Relaxed structures from a DFT study of the aqueous cleavage of the Ga-As bond of GaCl2(H2O)-AsH2 (a cluster model of GaAs) by HF; 3 further explicit waters

They can include metastable forms and fragments. Learned potentials proposed many of the starting structures.

The reactants' complex (1 As, 2 Cl, 1 F, 1 Ga, 11 H and 4 O atoms, singlet), relaxed in B3LYP-D4 in a continuum of water:
20
pbc="F F F"
O -0.618 1.2 -0.776
Ga -1.94 -0.254 -1.032
Cl -3.658 0.586 0.147
Cl -2.397 0.037 -3.213
As -1.047 -2.37 -0.248
F 2.939 -0.561 0.379
O -0.186 1.615 1.842
O 1.125 -0.789 1.943
O 1.687 0.522 -1.792
H 0.286 0.975 -1.176
H -0.459 1.409 0.185
H -0.453 -2.736 -1.602
H -2.346 -3.125 -0.496
H 2.166 -0.661 1.054
H -1.002 1.691 2.363
H 0.348 2.389 2.084
H 0.641 0.074 1.975
H 0.489 -1.419 1.549
H 2.207 1.267 -2.133
H 2.22 0.149 -1.055

The products' complex (1 As, 2 Cl, 1 F, 1 Ga, 11 H and 4 O atoms, singlet), relaxed in B3LYP-D4 in a continuum of water:
20
pbc="F F F"
O 0.238 -0.705 0.981
Ga 0.476 -1.089 -0.868
Cl -1 -2.583 -1.464
Cl 0.498 0.749 -2.06
As -3.346 0.983 -1.526
F 2.152 -1.815 -0.899
O -2.147 0.082 1.584
O 4 -0.169 0.283
O 2.068 0.843 1.896
H 0.93 -0.053 1.37
H -0.697 -0.397 1.244
H -4.815 1.218 -1.853
H -2.886 2.292 -2.154
H 2.844 0.548 1.348
H -2.571 0.326 0.733
H -3.085 0.164 -2.781
H 3.437 -0.831 -0.172
H 4.674 -0.687 0.749
H -2.688 -0.645 1.934
H 1.919 1.77 1.654

An intermediate (1 As, 2 Cl, 1 F, 1 Ga, 11 H and 4 O atoms, singlet), relaxed in B3LYP-D4 in a continuum of water:
20
pbc="F F F"
O 1.415 0.845 2.201
Ga -0.02 -1.64 -1.873
Cl 0.441 -3.321 -3.293
Cl -0.999 -0.017 -3.128
As -1.165 -2.074 0.223
F 1.697 -0.914 -1.582
O -0.543 2.176 -0.698
O 1.802 1.275 -0.288
O -1.289 1.021 1.7
H 0.427 0.887 2.183
H 1.632 -0.051 2.501
H -2.218 -2.955 -0.438
H -0.265 -3.249 0.587
H 0.879 1.697 -0.51
H -0.89 1.62 -1.421
H -0.963 1.828 0.125
H 1.74 1.055 0.718
H 1.822 0.399 -0.788
H -1.523 0.099 1.465
H -1.979 1.319 2.314

An intermediate (1 As, 2 Cl, 1 F, 1 Ga, 11 H and 4 O atoms, singlet), relaxed in B3LYP-D4 in a continuum of water:
20
pbc="F F F"
O -1.038 -0.819 -0.8
Ga 0.399 0.602 -0.672
Cl 1.849 -0.727 0.415
Cl 0.543 0.754 -2.905
As 1.966 2.724 -0.332
F -0.837 1.593 0.302
O -0.336 -2.962 -2.236
O -1.247 0.713 2.82
O -1.86 -1.648 1.582
H -1.348 -1.165 0.091
H 0.627 -2.977 -2.36
H 2.292 3.132 1.081
H 3.355 2.677 -0.917
H -1.626 -0.868 2.145
H -0.696 -2.929 -3.137
H -0.779 -1.614 -1.346
H 1.497 4.044 -0.886
H -0.401 0.714 3.293
H -1.052 1.13 1.951
H -1.308 -2.375 1.91

A reactant or product on its own (2 Cl, 1 F, 1 Ga, 2 H and 1 O atoms, singlet), relaxed in B3LYP-D4 in a continuum of water:
7
pbc="F F F"
O 1.141 -0.388 -0.252
Ga -0.63 0.401 0.115
F -0.95 1.174 -1.478
Cl -0.281 1.843 1.708
Cl -2.043 -1.203 0.544
H 1.226 -0.886 -1.087
H 1.536 -0.94 0.449
